Computed properties of KSbN2 (Fd-3m)

KSbN2 was built from RbVN2 (Fd-3m; itself a constructed crystal) by replacing Rb by K, then replacing V by Ta, then replacing Ta by Sb.

How was it computed?
r2SCAN: meta-GGA DFT (VASP), gave the structure
HSE06: hybrid DFT (VASP), at the r2SCAN geometry

Computing times, on virtual CPUs of a shared Intel Xeon server
Method | k-points | One run
r2SCAN (VASP) | 7×7×7 | 3 min on 1 CPU
r2SCAN+rVV10 (VASP) | 7×7×7 | 5 min on 6 CPUs
r2SCAN0 (VASP) | 4×4×4 | 5.7 min on 16 CPUs
HSE06 (VASP) | 4×4×4 | 16 min on 16 CPUs
HSE06+BSE (VASP) | 6×6×6 | 34 min on 16 CPUs
One run is the wall time to compute the 8-atom cell from scratch, at fixed geometry with those k-points, plus any analysis of its bands, orbitals and charges, which differs between methods. The time of a method with +BSE in its name includes its semilocal bands and screening, but not the run whose gap it borrows.

A machine-learned potential finds that this structure, once disturbed, distorts and gains at least 308 meV per atom. Spin-orbit coupling is left out of the properties listed below, though the crystal holds Sb. Optical values are for the mean permittivity over polarisations, from direct transitions, broadened by 0.1 eV or more, and lack excitons, local fields and phonons. They have a k-mesh of their own (10×10×10), which can leave them a few per cent off. For HSE06 they come from the transitions of r2SCAN, all moved by the difference between the direct gaps, which can jump by a few tenths of an eV where that gap changes its k-point or its bands. The onset of absorption is not the band gap. In tests on known crystals, it was typically 23% too low in PBEsol and 8% too low in r2SCAN, but 9% too high with the hybrid HSE06.

What does the calculation predict?
Band gap (eV): r2SCAN gives 0.67, HSE06 gives 1.47
Formation energy (eV/atom): r2SCAN gives 0.384
Volume per atom (Å³): r2SCAN gives 21.55
Onset of strong absorption (10 per μm), in eV: r2SCAN gives 2.46, HSE06 gives 3.03

In r2SCAN the gap is nearly direct; the valence edge is mainly N p; the conduction edge is mainly Sb s and N s. In GPAW, PBEsol gives a band gap of 0.31 eV (while in VASP it gives 0.02 eV) and a volume per atom of 21.32 Å³ (while in VASP it gives 21.87 Å³). r2SCAN0 typically makes a semiconductor's gap 0.7 eV too wide. The hybrid r2SCAN0 in the program VASP disagrees on the band gap, giving 2.46 eV. Local-orbital LDA in the program SIESTA disagrees on the band gap, giving 0.00 eV.

What is known of its stability?
At 0 K, the machine-learned potential PET-OMAD-S finds it unstable, with imaginary vibration at the zone centre (down to 267i cm⁻¹). In r2SCAN it is unstable against its elements.

Where are the atoms?
The crystal is cubic (Fd-3m). Its primitive cell in extended XYZ format, in Å:
8
Lattice="0 4.4177 4.4177 4.4177 0 4.4177 4.4177 4.4177 0" pbc="T T T"
N 1.104 1.104 1.104
N 1.104 3.313 3.313
N 3.313 3.313 1.104
N 3.313 1.104 3.313
Sb 0 0 0
Sb 2.209 2.209 2.209
K 6.627 6.627 6.627
K 4.418 4.418 4.418